Relaxed structures: Fm-3m LiCl(100) on P21/c ZnAs2(100)

5 cells of LiCl(100) on 1 of ZnAs2(100), with [031] along [010]; the film is strained by −0.7% and −4.8% in the plane and +2.2% along its normal. The learned potential PET-MAD placed the film on the substrate, for up to three pairs of terminations. DFT then relaxed up to 6 Å on each side of the interface, with the rest of the substrate held and the rest of the film rigid, and the same atoms of each slab alone.

The interface (48 As, 40 Cl, 40 Li and 24 Zn atoms), relaxed in r2SCAN+rVV10:
152
Lattice="7.6511 0 0 0 7.9776 0 0 0 60.48" pbc="T T F"
As 4.222 0.972 7.042
As 7.254 4.96 7.044
Zn 6.577 0.993 7.589
Zn 4.898 4.982 7.592
As 3.851 2.945 8.467
As 7.585 3.022 8.522
As 7.62 6.935 8.467
As 3.891 7.013 8.525
Zn 1.919 2.98 9.932
Zn 1.904 6.97 9.93
As 5.689 3 10.083
As 5.787 6.988 10.087
As 1.873 0.986 11.267
As 1.952 4.976 11.267
Zn 5.753 1.008 11.434
Zn 5.724 4.994 11.435
As 3.74 1.01 12.827
As 0.085 4.999 12.827
As 0.058 0.979 12.867
As 3.768 4.968 12.867
As 0.574 2.997 14.157
Zn 3.054 2.981 14.188
Zn 0.772 6.97 14.188
As 3.251 6.986 14.157
As 4.4 2.976 16.223
Zn 6.88 2.992 16.192
Zn 4.597 6.981 16.192
As 7.077 6.965 16.223
As 7.593 1.005 17.512
As 3.883 4.994 17.512
As 3.911 0.975 17.553
As 7.566 4.963 17.553
Zn 1.908 0.994 18.975
Zn 1.917 4.983 18.975
As 5.774 0.993 19.103
As 5.702 4.982 19.103
As 1.877 2.989 20.32
As 1.949 6.978 20.32
Zn 5.743 2.989 20.448
Zn 5.734 6.977 20.448
As 0.058 2.977 21.911
As 3.74 3.008 21.87
As 0.085 6.996 21.87
As 3.768 6.966 21.911
Zn 0.772 0.99 23.232
As 3.251 1.006 23.201
As 0.574 4.995 23.201
Zn 3.054 4.979 23.232
Zn 4.597 1.001 25.235
Zn 6.88 4.99 25.235
As 7.077 0.985 25.266
As 4.4 4.974 25.266
As 3.911 2.972 26.597
As 7.593 3.003 26.556
As 3.883 6.992 26.556
As 7.566 6.961 26.597
Zn 1.908 2.966 28.026
Zn 1.919 6.983 28.012
As 5.774 2.99 28.15
As 5.7 6.995 28.143
As 1.859 4.985 29.339
As 1.978 0.978 29.398
Zn 5.717 1.002 29.512
Zn 5.736 4.999 29.466
As 0.074 0.946 30.929
As 0.03 5.038 30.948
As 3.743 4.987 30.88
As 3.787 1.014 31.035
Zn 1.02 3.005 31.871
Zn 2.876 6.936 32.129
As 3.401 3.064 32.339
As 0.419 6.981 32.361
Cl 3.607 6.454 34.644
Li 2.86 3.931 35.165
Cl 0.554 4.764 35.207
Li 1.24 7.172 35.218
Cl 2.032 1.571 35.264
Li 5.902 5.641 35.286
Cl 6.601 0.063 35.387
Li 4.349 0.871 35.377
Cl 5.164 3.241 35.393
Li 7.407 2.402 35.508
Li 6.653 0.027 37.844
Li 2.059 1.62 37.824
Li 5.112 3.231 37.848
Cl 2.825 4.043 37.845
Li 0.534 4.823 37.802
Cl 1.32 7.18 37.833
Cl 4.329 0.802 37.892
Cl 7.428 2.428 37.943
Cl 5.864 5.633 37.853
Li 3.582 6.397 38.041
Cl 6.649 0.032 40.475
Li 4.353 0.83 40.475
Cl 2.058 1.628 40.475
Li 7.414 2.425 40.475
Cl 5.118 3.223 40.475
Li 2.823 4.021 40.475
Cl 0.528 4.819 40.475
Li 5.883 5.616 40.475
Cl 3.588 6.414 40.475
Li 1.293 7.212 40.475
Li 6.649 0.032 43.072
Cl 4.353 0.83 43.072
Li 2.058 1.628 43.072
Cl 7.414 2.425 43.072
Li 5.118 3.223 43.072
Cl 2.823 4.021 43.072
Li 0.528 4.819 43.072
Cl 5.883 5.616 43.072
Li 3.588 6.414 43.072
Cl 1.293 7.212 43.072
Cl 6.649 0.032 45.669
Li 4.353 0.83 45.669
Cl 2.058 1.628 45.669
Li 7.414 2.425 45.669
Cl 5.118 3.223 45.669
Li 2.823 4.021 45.669
Cl 0.528 4.819 45.669
Li 5.883 5.616 45.669
Cl 3.588 6.414 45.669
Li 1.293 7.212 45.669
Li 6.649 0.032 48.265
Cl 4.353 0.83 48.265
Li 2.058 1.628 48.265
Cl 7.414 2.425 48.265
Li 5.118 3.223 48.265
Cl 2.823 4.021 48.265
Li 0.528 4.819 48.265
Cl 5.883 5.616 48.265
Li 3.588 6.414 48.265
Cl 1.293 7.212 48.265
Cl 6.649 0.029 50.831
Cl 2.058 1.625 50.831
Cl 5.118 3.22 50.831
Cl 0.528 4.816 50.831
Cl 3.588 6.411 50.831
Li 4.358 0.834 50.899
Li 7.419 2.43 50.899
Li 2.828 4.025 50.899
Li 5.889 5.621 50.899
Li 1.298 7.216 50.899
Li 6.65 0.033 53.284
Li 2.059 1.629 53.284
Li 5.12 3.224 53.284
Li 0.529 4.82 53.284
Li 3.589 6.415 53.284
Cl 4.353 0.828 53.475
Cl 7.414 2.423 53.475
Cl 2.823 4.019 53.475
Cl 5.883 5.614 53.475
Cl 1.293 7.21 53.475

The strained slab of Fm-3m LiCl(100) alone (40 Cl and 40 Li atoms), relaxed in r2SCAN+rVV10:
80
Lattice="7.6511 0 0 0 7.9776 0 0 0 32" pbc="T T F"
Cl 6.642 0.043 6.89
Cl 2.052 1.64 6.893
Cl 5.117 3.233 6.891
Cl 0.523 4.829 6.891
Cl 3.583 6.425 6.892
Li 4.347 0.841 7.09
Li 7.403 2.433 7.093
Li 2.819 4.027 7.091
Li 5.875 5.629 7.097
Li 1.282 7.217 7.095
Li 3.583 6.427 9.446
Li 6.644 0.048 9.464
Cl 4.351 0.842 9.541
Li 2.051 1.638 9.462
Cl 7.41 2.437 9.542
Li 5.111 3.232 9.457
Cl 2.818 4.032 9.541
Li 0.522 4.826 9.453
Cl 5.88 5.629 9.54
Cl 1.289 7.222 9.541
Cl 6.644 0.047 12.111
Li 4.349 0.844 12.111
Cl 2.054 1.642 12.111
Li 7.41 2.44 12.111
Cl 5.114 3.238 12.111
Li 2.819 4.035 12.111
Cl 0.523 4.833 12.111
Li 5.879 5.631 12.111
Cl 3.584 6.429 12.111
Li 1.289 7.226 12.111
Li 6.644 0.047 14.707
Cl 4.349 0.844 14.707
Li 2.054 1.642 14.707
Cl 7.41 2.44 14.707
Li 5.114 3.238 14.707
Cl 2.819 4.035 14.707
Li 0.523 4.833 14.707
Cl 5.879 5.631 14.707
Li 3.584 6.429 14.707
Cl 1.289 7.226 14.707
Cl 6.644 0.047 17.304
Li 4.349 0.844 17.304
Cl 2.054 1.642 17.304
Li 7.41 2.44 17.304
Cl 5.114 3.238 17.304
Li 2.819 4.035 17.304
Cl 0.523 4.833 17.304
Li 5.879 5.631 17.304
Cl 3.584 6.429 17.304
Li 1.289 7.226 17.304
Li 6.644 0.047 19.901
Cl 4.349 0.844 19.901
Li 2.054 1.642 19.901
Cl 7.41 2.44 19.901
Li 5.114 3.238 19.901
Cl 2.819 4.035 19.901
Li 0.523 4.833 19.901
Cl 5.879 5.631 19.901
Li 3.584 6.429 19.901
Cl 1.289 7.226 19.901
Cl 6.644 0.044 22.467
Li 4.354 0.849 22.534
Cl 2.054 1.639 22.467
Li 7.415 2.444 22.534
Cl 5.114 3.235 22.467
Li 2.824 4.04 22.534
Cl 0.523 4.83 22.467
Li 5.884 5.635 22.534
Cl 3.584 6.426 22.467
Li 1.294 7.231 22.534
Li 6.646 0.048 24.92
Li 2.055 1.643 24.92
Li 5.115 3.239 24.92
Li 0.525 4.834 24.92
Li 3.585 6.43 24.92
Cl 4.349 0.842 25.11
Cl 7.409 2.437 25.11
Cl 2.819 4.033 25.11
Cl 5.879 5.629 25.11
Cl 1.289 7.224 25.11
